Relaxed structures from a DFT study of Bi on Si's site at the stacking fault (4,1) on (0001) in SiC (P63mc); 4H polytype

They can include metastable forms, forms that only their symmetry keeps from distorting, and reference structures, such as a clean host or a free molecule. Many lattices were held, and may come from another functional. Learned potentials proposed many of the starting structures, and made any amorphous part.

A periodic cell with the fault and a point defect at one site (1 Bi, 108 C and 107 Si atoms, charge +1), relaxed in r2SCAN:
216
Lattice="9.2277 -5.3276 0 0 10.6552 0 0 0 22.6585" pbc="T T T"
Si 4.614 -2.665 0.006
Si 7.689 -2.664 0.006
Si 0 -0.001 0.006
Si 3.076 -0.001 0.006
Si 6.152 0 0.006
Si 1.538 2.663 0.006
Si 4.615 2.663 0.006
Si 7.69 2.663 0.006
Si 0 5.327 0.006
Si 3.076 5.327 0.006
Si 6.152 5.327 0.006
Si 1.538 7.99 0.006
C 4.614 -2.665 1.896
C 7.69 -2.664 1.896
C 0 -0.001 1.896
C 3.076 -0.001 1.896
C 6.152 -0.001 1.896
C 1.538 2.663 1.896
C 4.614 2.663 1.896
C 7.69 2.663 1.896
C 0 5.327 1.896
C 3.076 5.327 1.896
C 6.152 5.327 1.896
C 1.538 7.991 1.896
Si 1.538 -0.889 2.515
Si 4.614 -0.889 2.515
Si 7.691 -0.888 2.515
Si 0 1.775 2.515
Si 3.076 1.775 2.515
Si 6.152 1.774 2.515
Si 1.538 4.439 2.515
Si 4.614 4.439 2.515
Si 7.69 4.439 2.515
Si 0 7.103 2.515
Si 3.077 7.103 2.515
Si 6.152 7.102 2.515
C 1.538 -0.888 4.402
C 4.616 -0.889 4.403
C 7.691 -0.888 4.401
C 0 1.775 4.402
C 3.076 1.775 4.402
C 6.152 1.774 4.401
C 1.538 4.44 4.403
C 4.613 4.44 4.401
C 7.689 4.438 4.403
C -0.001 7.104 4.401
C 3.077 7.103 4.401
C 6.152 7.102 4.401
Si 7.69 -4.441 5.025
Si 3.077 -1.777 5.025
Si 6.156 -1.779 5.023
Si 1.538 0.887 5.026
Si 4.615 0.887 5.025
Si 7.69 0.887 5.028
Si 6.149 3.549 5.023
Si 0 3.551 5.025
Si 3.076 3.551 5.025
Si 1.538 6.219 5.023
Si 4.614 6.215 5.028
Si 0 8.879 5.025
C 3.078 -1.775 6.921
C 6.16 -1.781 6.915
C 1.538 0.888 6.922
C 4.614 0.886 6.921
C 7.69 0.888 6.925
C 6.144 3.546 6.915
C 0.002 3.552 6.921
C 3.074 3.552 6.921
C 9.226 3.552 6.921
C 1.538 6.225 6.915
C 4.614 6.215 6.925
C 7.69 6.213 6.921
Si 1.538 -0.889 7.534
Si 4.626 -0.895 7.523
Si 7.693 -0.889 7.539
Si 0 1.776 7.534
Si 3.077 1.776 7.534
Si 6.15 1.773 7.54
Si 4.611 4.438 7.54
Si 7.678 4.432 7.523
Si 1.538 4.453 7.523
Si 0 7.106 7.54
Si 3.077 7.106 7.54
Si 6.154 7.101 7.54
C 1.538 -0.886 9.436
C 4.64 -0.903 9.406
C 7.697 -0.89 9.433
C 0.002 1.775 9.436
C 3.074 1.775 9.436
C 6.147 1.77 9.434
C 9.226 1.783 9.434
C 4.607 4.438 9.434
C 7.664 4.424 9.406
C 1.538 4.47 9.406
C 3.078 7.111 9.434
C 6.158 7.098 9.434
Si 3.114 -0.022 9.997
Si 1.538 2.707 9.997
Si 9.19 5.306 9.996
Si 7.69 -2.664 10.057
Si 6.163 -0.005 10.052
Si 9.227 0.012 10.052
Si 4.614 2.664 10.057
Si 7.68 2.657 10.053
Si 3.077 5.339 10.053
Si 6.141 5.322 10.053
Si 1.538 7.991 10.057
Si 4.624 7.984 10.052
C 3.281 -0.119 11.867
C 6.186 -0.014 11.949
C 9.223 0.036 11.949
C 7.661 2.641 11.949
C 1.538 2.9 11.867
C 9.022 5.209 11.867
C 6.118 5.314 11.949
C 3.081 5.363 11.949
C 4.643 7.969 11.949
C 7.698 -2.669 11.954
C 4.605 2.659 11.954
C 1.538 8.001 11.954
Si 6.16 -1.781 12.586
Si 9.194 -1.712 12.583
Bi 1.538 0.887 12.58
Si 4.686 0.886 12.583
Si 7.69 0.888 12.583
Si 6.144 3.547 12.586
Si 9.19 3.49 12.583
Si 3.11 3.615 12.583
Si 1.538 6.225 12.586
Si 4.614 6.215 12.583
Si 7.618 6.213 12.583
Si 3.114 8.818 12.583
C 7.691 -4.44 14.472
C 3.076 -1.774 14.472
C 6.152 -1.776 14.473
C 4.612 0.887 14.472
C 7.69 0.888 14.471
C 0.001 3.551 14.472
C 3.074 3.551 14.472
C 6.151 3.552 14.473
C 1.538 6.216 14.473
C 4.614 6.216 14.471
C 0 8.881 14.472
C 1.538 0.888 14.721
Si 4.617 -0.889 15.115
Si 7.686 -0.884 15.113
Si 6.156 1.777 15.113
Si 9.226 1.771 15.113
Si 1.538 4.443 15.115
Si 4.617 4.443 15.113
Si 7.687 4.438 15.115
Si 3.077 7.099 15.113
Si 6.147 7.105 15.113
Si 9.19 -3.53 15.17
Si 3.113 1.797 15.17
Si 1.538 9.724 15.171
C 6.15 -3.552 17.001
C 9.213 -3.543 17.037
C 4.613 -0.887 17.003
C 7.689 -0.887 17
C 3.091 1.784 17.037
C 6.153 1.776 17
C 1.538 4.438 17.003
C 4.614 4.441 17.001
C 7.691 4.44 17.003
C -0.001 7.102 17.001
C 3.077 7.102 17.001
C 1.538 9.75 17.037
Si 6.152 -1.776 17.636
Si 1.538 0.888 17.649
Si 7.69 0.888 17.636
Si 6.152 3.552 17.636
Si 1.538 6.216 17.636
Si 4.614 6.215 17.636
Si 9.225 -1.767 17.65
Si 4.623 0.886 17.65
Si 9.222 3.545 17.65
Si 3.079 3.56 17.65
Si 7.68 6.214 17.65
Si 3.082 8.872 17.65
C 3.08 -1.778 19.532
C 6.153 -1.777 19.524
C 1.538 0.888 19.531
C 4.617 0.885 19.532
C 7.69 0.888 19.523
C 9.224 3.55 19.532
C 0 3.555 19.532
C 3.076 3.555 19.532
C 6.151 3.551 19.524
C 1.538 6.217 19.524
C 4.614 6.215 19.523
C 7.686 6.213 19.532
Si 9.226 -3.551 20.154
Si 4.617 -0.89 20.156
Si 7.689 -0.887 20.154
Si 3.078 1.776 20.154
Si 6.154 1.775 20.154
Si 1.538 4.443 20.156
Si 4.615 4.441 20.154
Si 7.687 4.438 20.156
Si -0.001 7.102 20.154
Si 3.077 7.102 20.154
Si 6.15 7.103 20.154
Si 1.538 9.765 20.154
C 6.151 -3.552 22.034
C 1.538 -0.889 22.035
C 4.615 -0.889 22.036
C 7.689 -0.888 22.035
C 0 1.775 22.035
C 3.077 1.775 22.035
C 6.153 1.776 22.035
C 1.538 4.44 22.036
C 4.615 4.439 22.035
C 7.689 4.439 22.036
C 0 7.102 22.035
C 3.076 7.102 22.035

A periodic cell with the fault and a point defect at one site (1 Bi, 108 C and 107 Si atoms, charge +1), relaxed in r2SCAN:
216
Lattice="9.2277 -5.3276 0 0 10.6552 0 0 0 22.6585" pbc="T T T"
Si 4.614 -2.664 -0.002
Si 7.689 -2.664 -0.001
Si -0.001 0 0
Si 3.075 0 -0.001
Si 1.537 2.663 -0.001
Si 4.613 2.663 -0.002
Si 7.689 2.664 -0.001
Si -0.001 5.328 -0.002
Si 6.151 5.327 -0.001
Si 1.537 7.991 -0.001
C 4.614 -2.664 1.89
C 7.689 -2.664 1.892
C -0.001 0 1.894
C 3.075 0 1.892
C 6.151 0 1.886
C 1.537 2.664 1.892
C 4.613 2.663 1.89
C 7.689 2.663 1.892
C -0.001 5.328 1.89
C 3.075 5.327 1.886
C 6.151 5.327 1.892
C 1.537 7.991 1.892
Si 6.151 -3.552 2.509
Si 1.538 -0.889 2.509
Si 4.616 -0.888 2.505
Si 7.687 -0.886 2.505
Si -0.001 1.776 2.509
Si 3.075 1.776 2.509
Si 6.15 1.773 2.505
Si 1.539 4.441 2.505
Si 4.611 4.44 2.505
Si 7.688 4.439 2.509
Si -0.001 7.103 2.509
Si 3.076 7.101 2.505
C 6.152 -3.552 4.4
C 1.54 -0.89 4.401
C 4.619 -0.888 4.393
C 7.687 -0.884 4.393
C -0.001 1.779 4.401
C 3.075 1.775 4.4
C 6.149 1.771 4.393
C 1.54 4.444 4.393
C 4.608 4.439 4.393
C 7.686 4.438 4.401
C -0.001 7.104 4.4
C 3.078 7.098 4.393
Si 7.688 -4.439 5.019
Si 3.088 -1.784 5.007
Si 6.155 -1.776 5.022
Si 1.539 0.889 5.019
Si 4.612 0.885 5.022
Si 7.687 0.89 5.022
Si 6.139 3.544 5.007
Si -0.001 3.566 5.007
Si 3.072 3.552 5.022
Si 1.539 6.218 5.022
Si 4.615 6.212 5.022
Si 0 8.877 5.019
C 7.691 -4.441 6.925
C 3.103 -1.792 6.895
C 6.16 -1.777 6.921
C 1.536 0.887 6.925
C 4.608 0.881 6.921
C 7.686 0.895 6.922
C 6.124 3.536 6.895
C 0 3.583 6.895
C 3.067 3.55 6.921
C 1.541 6.223 6.921
C 4.619 6.209 6.922
C 0 8.881 6.925
Si 6.151 -3.552 7.543
Si 1.575 -0.91 7.481
Si 4.625 -0.893 7.539
Si 7.688 -0.876 7.539
Si 0 1.819 7.482
Si 3.076 1.776 7.543
Si 6.141 1.768 7.539
Si 4.602 4.434 7.539
Si 7.652 4.418 7.481
Si 1.539 4.452 7.539
Si 0 7.103 7.543
Si 3.086 7.096 7.539
C 6.16 -3.556 9.439
C 1.742 -1.006 9.352
C 4.647 -0.901 9.434
C 7.684 -0.852 9.434
C 3.067 1.771 9.439
C 6.123 1.753 9.435
C 0 2.012 9.353
C 7.485 4.321 9.352
C 4.579 4.426 9.434
C 1.543 4.476 9.434
C 0 7.113 9.439
C 3.104 7.08 9.434
Si 4.622 -2.669 10.071
Si 7.656 -2.601 10.069
Bi 0 0 10.07
Si 3.147 -0.002 10.069
Si 6.151 0 10.07
Si 7.652 2.603 10.069
Si 1.571 2.727 10.069
Si 4.606 2.659 10.072
Si 0 5.337 10.072
Si 3.075 5.327 10.07
Si 6.08 5.325 10.069
Si 1.576 7.93 10.069
C 4.614 -2.664 11.959
C 7.69 -2.665 11.958
C 3.075 0 11.958
C 6.152 0 11.959
C 1.537 2.663 11.958
C 4.614 2.664 11.959
C 7.69 2.665 11.958
C 0 5.328 11.959
C 3.076 5.328 11.959
C 6.153 5.328 11.958
C 1.538 7.992 11.958
C 0 0 12.213
Si 3.078 -1.777 12.594
Si 6.147 -1.773 12.595
Si 4.619 0.891 12.595
Si 7.69 0.883 12.595
Si 0 3.555 12.594
Si 3.081 3.555 12.595
Si 6.149 3.55 12.594
Si 1.538 6.21 12.595
Si 4.609 6.218 12.595
Si 7.652 -4.418 12.653
Si 1.576 0.91 12.653
Si 0 8.835 12.653
C 7.675 -4.431 14.514
C 3.075 -1.775 14.477
C 6.15 -1.776 14.478
C 1.553 0.897 14.514
C 4.615 0.89 14.478
C 7.691 0.886 14.478
C 0 3.551 14.477
C 3.078 3.552 14.478
C 6.153 3.552 14.477
C 1.537 6.214 14.478
C 4.613 6.217 14.478
C 0 8.862 14.514
Si 6.14 -3.545 15.131
Si 1.543 -0.891 15.127
Si 4.614 -0.886 15.113
Si 7.688 -0.889 15.113
Si 0 1.782 15.127
Si 3.088 1.783 15.131
Si 6.154 1.775 15.113
Si 1.54 4.438 15.113
Si 4.614 4.442 15.113
Si 7.685 4.437 15.127
Si 0 7.09 15.131
Si 3.074 7.103 15.114
C 6.146 -3.549 17.011
C 1.539 -0.889 17.009
C 4.613 -0.887 17.001
C 7.689 -0.889 17.001
C 0 1.777 17.009
C 3.081 1.779 17.011
C 6.153 1.776 17.001
C 1.538 4.439 17.001
C 4.614 4.441 17.001
C 7.689 4.439 17.009
C 0 7.097 17.011
C 3.074 7.103 17.001
Si 7.688 -4.439 17.637
Si 3.077 -1.777 17.636
Si 6.15 -1.774 17.637
Si 1.54 0.889 17.637
Si 4.616 0.888 17.636
Si 7.688 0.886 17.636
Si 0 3.553 17.635
Si 3.077 3.554 17.637
Si 6.15 3.551 17.635
Si 1.539 6.213 17.637
Si 4.611 6.216 17.637
Si 0 8.877 17.637
C 7.689 -4.44 19.524
C 3.076 -1.777 19.523
C 6.151 -1.775 19.523
C 1.538 0.888 19.524
C 4.614 0.887 19.523
C 7.689 0.887 19.523
C 0 3.552 19.523
C 3.075 3.553 19.524
C 6.151 3.551 19.523
C 1.538 6.215 19.523
C 4.613 6.215 19.523
C 0 8.879 19.524
Si 6.151 -3.552 20.146
Si 1.538 -0.888 20.146
Si 4.614 -0.888 20.147
Si 7.689 -0.888 20.147
Si 0 1.776 20.146
Si 3.076 1.776 20.146
Si 6.151 1.776 20.147
Si 1.537 4.44 20.147
Si 4.613 4.439 20.147
Si 7.689 4.439 20.147
Si 0 7.103 20.146
Si 3.076 7.103 20.147
C 6.151 -3.552 22.03
C 1.537 -0.888 22.031
C 4.613 -0.888 22.03
C 7.689 -0.889 22.03
C -0.001 1.775 22.031
C 3.075 1.775 22.03
C 6.151 1.776 22.03
C 1.537 4.439 22.03
C 4.614 4.439 22.03
C 7.689 4.439 22.031
C -0.001 7.103 22.03
C 3.075 7.104 22.03
Si 6.151 0 22.654
Si 3.075 5.327 22.654

A periodic cell with the fault and a point defect at one site (1 Bi, 108 C and 107 Si atoms, charge +1), relaxed in r2SCAN:
216
Lattice="9.2277 -5.3276 0 0 10.6552 0 0 0 22.6585" pbc="T T T"
Si 7.688 -2.663 0.014
Si 3.076 -0.003 0.015
Si 6.153 -0.001 0.013
Si 9.225 0.001 0.014
Si 1.536 2.664 0.015
Si 4.616 2.664 0.015
Si 7.693 2.665 0.014
Si 3.076 5.328 0.013
Si 6.155 5.328 0.014
Si 1.538 7.988 0.014
Si 4.614 7.988 0.014
Si 0 10.654 0.013
C 7.689 -2.663 1.901
C 0.001 0 1.9
C 3.077 -0.001 1.901
C 6.153 -0.001 1.9
C 1.538 2.664 1.901
C 4.615 2.664 1.901
C 7.692 2.664 1.901
C -0.001 5.328 1.901
C 3.077 5.327 1.9
C 6.154 5.328 1.901
C 1.539 7.99 1.901
C 4.614 7.99 1.901
Si 6.153 -3.552 2.524
Si 1.538 -0.889 2.523
Si 4.615 -0.889 2.523
Si 7.69 -0.888 2.524
Si 0 1.775 2.523
Si 3.077 1.775 2.523
Si 6.153 1.775 2.523
Si 1.538 4.44 2.523
Si 4.615 4.44 2.523
Si 7.691 4.44 2.524
Si 0.001 7.103 2.524
Si 3.077 7.102 2.524
C 6.153 -3.552 4.407
C 1.538 -0.888 4.406
C 4.615 -0.888 4.406
C 7.691 -0.888 4.407
C 0.001 1.775 4.406
C 3.077 1.776 4.406
C 6.153 1.775 4.406
C 1.539 4.44 4.406
C 4.615 4.44 4.406
C 7.691 4.439 4.407
C 0.001 7.103 4.407
C 3.077 7.103 4.407
Si 7.69 -4.44 5.034
Si 3.077 -1.776 5.032
Si 6.153 -1.777 5.034
Si 1.539 0.888 5.033
Si 4.615 0.888 5.033
Si 7.691 0.888 5.034
Si 0.002 3.551 5.032
Si 3.077 3.551 5.033
Si 6.152 3.551 5.032
Si 1.539 6.215 5.034
Si 4.615 6.215 5.034
Si 0.001 8.879 5.034
C 7.69 -4.441 6.927
C 3.077 -1.774 6.923
C 6.154 -1.777 6.927
C 1.539 0.888 6.925
C 4.615 0.888 6.925
C 7.691 0.887 6.926
C 0.003 3.55 6.923
C 3.077 3.551 6.925
C 6.151 3.55 6.923
C 1.539 6.216 6.926
C 4.615 6.216 6.926
C 0 8.879 6.927
Si 6.153 -3.552 7.546
Si 1.539 -0.888 7.542
Si 4.615 -0.888 7.542
Si 7.694 -0.89 7.54
Si 0.001 1.775 7.542
Si 3.077 1.775 7.542
Si 6.153 1.775 7.542
Si 1.539 4.439 7.542
Si 4.615 4.439 7.542
Si 7.687 4.437 7.54
Si 0.001 7.103 7.546
Si 3.077 7.107 7.54
C 6.153 -3.552 9.437
C 1.537 -0.887 9.432
C 4.616 -0.887 9.432
C 7.699 -0.893 9.427
C 0.001 1.773 9.432
C 3.077 1.775 9.434
C 6.152 1.773 9.432
C 1.541 4.44 9.432
C 4.613 4.44 9.432
C 7.682 4.434 9.427
C 0.001 7.103 9.437
C 3.077 7.113 9.427
Si 3.077 -0.001 10.048
Si 6.165 -0.008 10.037
Si 1.538 2.664 10.048
Si 4.615 2.663 10.048
Si 3.077 5.341 10.037
Si 9.217 5.32 10.037
Si 4.616 -2.661 10.054
Si 7.693 -2.667 10.054
Si 7.688 2.661 10.054
Si 0.004 5.326 10.054
Si 6.149 5.326 10.054
Si 1.538 7.994 10.054
C 4.617 -2.656 11.949
C 7.697 -2.67 11.948
C 6.179 -0.016 11.92
C 1.541 2.662 11.95
C 7.684 2.657 11.949
C 0.009 5.324 11.949
C 6.145 5.324 11.949
C 9.202 5.312 11.92
C 3.077 5.357 11.92
C 1.537 7.999 11.949
C 3.077 0.001 11.95
C 4.613 2.662 11.95
Si 1.502 0.866 12.51
Si 4.652 0.866 12.51
Si 3.077 3.594 12.51
Si 3.077 -1.776 12.572
Si 6.163 -1.784 12.566
Si 7.702 0.882 12.566
Si 9.218 3.544 12.566
Si 0.002 3.55 12.572
Si 6.152 3.55 12.572
Si 1.538 6.227 12.566
Si 4.616 6.227 12.566
Si 7.679 6.209 12.566
C 1.333 0.769 14.379
C 4.82 0.769 14.379
C 3.076 3.787 14.379
C 3.076 -1.764 14.47
C 6.182 -1.8 14.462
C 7.725 0.872 14.462
C 0.012 3.544 14.47
C 6.141 3.544 14.47
C 9.198 3.528 14.462
C 7.655 6.2 14.462
C 1.534 6.252 14.462
C 4.619 6.252 14.462
Si 6.152 -3.553 15.1
Si 9.157 -3.56 15.101
Si 4.656 -0.947 15.101
Si 7.701 -0.895 15.104
Bi 3.076 1.775 15.101
Si 6.224 1.768 15.102
Si 7.68 4.433 15.104
Si 1.509 4.504 15.101
Si 4.644 4.504 15.101
Si 0.001 7.102 15.1
Si 3.076 7.115 15.104
Si 1.496 9.708 15.102
C 6.152 -3.553 16.994
C 1.536 -0.886 16.995
C 4.616 -0.886 16.995
C 7.692 -0.89 16.996
C 0.002 1.772 16.995
C 6.151 1.772 16.995
C 1.542 4.439 16.995
C 4.611 4.439 16.995
C 7.687 4.437 16.996
C 0 7.103 16.994
C 3.076 7.105 16.996
C 3.076 1.775 17.243
Si 3.076 -1.777 17.636
Si 6.157 -1.78 17.636
Si 7.696 0.884 17.636
Si 9.223 3.547 17.636
Si 0 3.551 17.636
Si 6.152 3.551 17.636
Si 1.538 6.221 17.636
Si 4.614 6.221 17.636
Si 7.684 6.212 17.636
Si 1.5 0.865 17.696
Si 4.653 0.865 17.696
Si 3.076 3.595 17.696
C 3.076 -1.774 19.525
C 6.153 -1.778 19.523
C 7.692 0.886 19.523
C 0.003 3.549 19.525
C 6.15 3.549 19.525
C 9.227 3.549 19.523
C 1.538 6.216 19.523
C 4.614 6.216 19.523
C 7.688 6.214 19.523
C 1.524 0.879 19.561
C 4.628 0.879 19.561
C 3.076 3.567 19.561
Si 6.152 -3.553 20.154
Si 9.218 -3.551 20.168
Si 4.618 -0.898 20.168
Si 7.691 -0.889 20.154
Si 3.076 1.775 20.169
Si 6.162 1.776 20.168
Si 1.532 4.446 20.168
Si 4.62 4.446 20.168
Si 7.689 4.438 20.154
Si 0 7.102 20.154
Si 3.076 7.103 20.154
Si 1.535 9.757 20.168
C 6.152 -3.552 22.035
C 9.224 -3.551 22.043
C 4.615 -0.893 22.043
C 7.69 -0.888 22.035
C 3.076 1.775 22.044
C 6.156 1.777 22.043
C 1.535 4.441 22.043
C 4.618 4.441 22.043
C 7.691 4.439 22.035
C 0 7.103 22.035
C 3.076 7.102 22.035
C 1.538 9.762 22.043

A periodic cell with the fault and a point defect at one site (1 Bi, 108 C and 107 Si atoms, charge +1), relaxed in r2SCAN:
216
Lattice="9.2277 -5.3276 0 0 10.6552 0 0 0 22.6585" pbc="T T T"
C 7.686 -2.661 1.88
C 0 0 1.884
C 3.076 0 1.891
C 6.152 0 1.884
C 9.223 0.001 1.88
C 1.538 2.664 1.891
C 4.614 2.664 1.891
C 7.693 2.667 1.88
C 3.076 5.327 1.884
C 6.156 5.329 1.88
C 1.539 7.986 1.88
C 4.613 7.986 1.88
Si 6.152 -3.552 2.498
Si 9.219 -3.549 2.492
Si 4.616 -0.897 2.492
Si 7.688 -0.888 2.501
Si 3.076 1.776 2.509
Si 6.16 1.778 2.492
Si 1.531 4.446 2.492
Si 4.62 4.445 2.492
Si 7.691 4.44 2.501
Si 0 7.103 2.498
Si 3.076 7.102 2.501
Si 1.536 9.758 2.492
C 6.152 -3.552 4.389
C 9.212 -3.547 4.378
C 4.618 -0.904 4.379
C 7.69 -0.888 4.396
C 3.076 1.776 4.432
C 6.168 1.78 4.379
C 7.689 4.439 4.396
C 1.526 4.452 4.379
C 4.625 4.452 4.379
C 0 7.104 4.389
C 3.076 7.104 4.396
C 1.534 9.751 4.378
Si 3.076 -1.776 5.017
Si 6.159 -1.784 5.02
Si 1.497 0.865 4.969
Si 4.654 0.864 4.97
Si 7.7 0.886 5.02
Si 9.221 3.544 5.02
Si 0 3.552 5.016
Si 3.076 3.599 4.97
Si 6.152 3.552 5.017
Si 1.534 6.226 5.02
Si 4.617 6.226 5.02
Si 7.679 6.214 5.02
C 1.337 0.772 6.846
C 4.815 0.772 6.847
C 3.076 3.784 6.847
C 3.076 -1.765 6.921
C 6.178 -1.799 6.921
C 7.723 0.878 6.921
C 0.009 3.547 6.921
C 6.142 3.547 6.921
C 9.201 3.528 6.921
C 7.656 6.205 6.921
C 1.53 6.25 6.921
C 4.621 6.25 6.921
Si 6.151 -3.551 7.556
Si 9.157 -3.552 7.555
Si 4.65 -0.948 7.555
Si 7.697 -0.892 7.553
Bi 3.076 1.776 7.571
Si 6.222 1.776 7.555
Si 7.683 4.436 7.553
Si 1.503 4.502 7.555
Si 4.648 4.502 7.555
Si 0 7.104 7.556
Si 3.076 7.112 7.553
Si 1.502 9.707 7.555
C 6.151 -3.551 9.445
C 1.539 -0.887 9.444
C 4.613 -0.887 9.444
C 7.69 -0.887 9.441
C 0.001 1.777 9.444
C 6.151 1.777 9.444
C 1.538 4.439 9.443
C 4.614 4.439 9.443
C 7.689 4.44 9.441
C 0 7.104 9.445
C 3.076 7.104 9.441
C 3.076 1.776 9.709
Si 7.684 -2.66 10.081
Si 3.076 -0.046 10.143
Si 6.154 -0.001 10.079
Si 9.222 0.003 10.081
Si 1.498 2.687 10.142
Si 4.653 2.687 10.142
Si 7.694 2.667 10.081
Si 3.076 5.331 10.079
Si 6.157 5.331 10.081
Si 9.225 5.327 10.079
Si 1.538 7.986 10.081
Si 4.613 7.986 10.081
C 7.688 -2.661 11.964
C 0.001 0.001 11.962
C 3.076 -0.018 12.004
C 6.151 0.001 11.962
C 9.225 0.001 11.964
C 1.522 2.673 12.003
C 4.63 2.673 12.003
C 7.691 2.666 11.964
C 3.076 5.327 11.962
C 6.154 5.328 11.964
C 1.539 7.99 11.964
C 4.613 7.99 11.964
Si 7.691 -4.437 12.594
Si 6.15 -1.776 12.594
Si 9.215 -1.768 12.613
Si 1.533 0.885 12.609
Si 4.619 0.885 12.609
Si 7.689 0.89 12.594
Si 3.076 3.558 12.609
Si 6.165 3.56 12.613
Si 1.537 6.214 12.594
Si 4.615 6.214 12.594
Si 0.002 8.88 12.594
Si 3.076 8.865 12.613
C 7.691 -4.439 14.476
C 6.151 -1.775 14.476
C 9.222 -1.772 14.488
C 1.537 0.887 14.485
C 4.616 0.887 14.485
C 7.689 0.889 14.476
C 3.076 3.553 14.485
C 6.158 3.555 14.488
C 1.538 6.214 14.476
C 4.614 6.214 14.476
C 0.001 8.88 14.476
C 3.076 8.872 14.488
Si 6.152 -3.552 15.109
Si 9.226 -3.55 15.114
Si 4.614 -0.89 15.114
Si 7.686 -0.885 15.114
Si 3.076 1.776 15.114
Si 6.154 1.777 15.114
Si 1.536 4.441 15.114
Si 4.616 4.441 15.114
Si 7.694 4.442 15.115
Si 0 7.104 15.109
Si 3.076 7.099 15.114
Si 1.538 9.765 15.114
C 6.152 -3.552 16.997
C 1.539 -0.889 17
C 4.614 -0.889 17
C 7.688 -0.887 17
C 0 1.776 17
C 3.076 1.776 17
C 6.152 1.776 17
C 1.538 4.439 17
C 4.615 4.439 17
C 7.692 4.44 17
C 0.001 7.103 16.997
C 3.076 7.101 17
Si 7.69 -4.439 17.628
Si 3.076 -1.777 17.628
Si 6.152 -1.776 17.628
Si 1.538 0.887 17.628
Si 4.614 0.887 17.628
Si 7.69 0.888 17.627
Si 0 3.552 17.628
Si 3.076 3.552 17.628
Si 6.153 3.552 17.628
Si 1.538 6.215 17.628
Si 4.615 6.215 17.627
Si 0.001 8.879 17.628
C 7.69 -4.44 19.517
C 3.076 -1.777 19.517
C 6.152 -1.777 19.517
C 1.538 0.887 19.518
C 4.614 0.887 19.518
C 7.69 0.888 19.516
C 0 3.551 19.517
C 3.076 3.551 19.518
C 6.152 3.551 19.517
C 1.538 6.215 19.517
C 4.615 6.215 19.516
C 0.001 8.879 19.517
Si 6.152 -3.552 20.136
Si 1.539 -0.889 20.138
Si 4.614 -0.889 20.138
Si 7.69 -0.888 20.136
Si 0 1.776 20.138
Si 3.076 1.775 20.138
Si 6.152 1.775 20.138
Si 1.538 4.439 20.138
Si 4.614 4.439 20.138
Si 7.69 4.439 20.136
Si 0 7.103 20.136
Si 3.076 7.102 20.136
C 6.152 -3.552 22.021
C 1.539 -0.889 22.025
C 4.613 -0.889 22.025
C 7.689 -0.888 22.021
C 0 1.776 22.025
C 3.076 1.775 22.026
C 6.152 1.776 22.025
C 1.538 4.439 22.025
C 4.615 4.439 22.025
C 7.691 4.44 22.021
C 0 7.103 22.021
C 3.076 7.102 22.021
Si 7.688 -2.663 22.645
Si 0 -0.001 22.647
Si 6.152 -0.001 22.647
Si 9.226 0 22.645
Si 7.692 2.665 22.645
Si 3.076 5.328 22.647
Si 6.154 5.328 22.645
Si 1.539 7.989 22.645
Si 4.613 7.989 22.645
Si 3.076 0 22.65
Si 1.539 2.663 22.65
Si 4.613 2.663 22.65
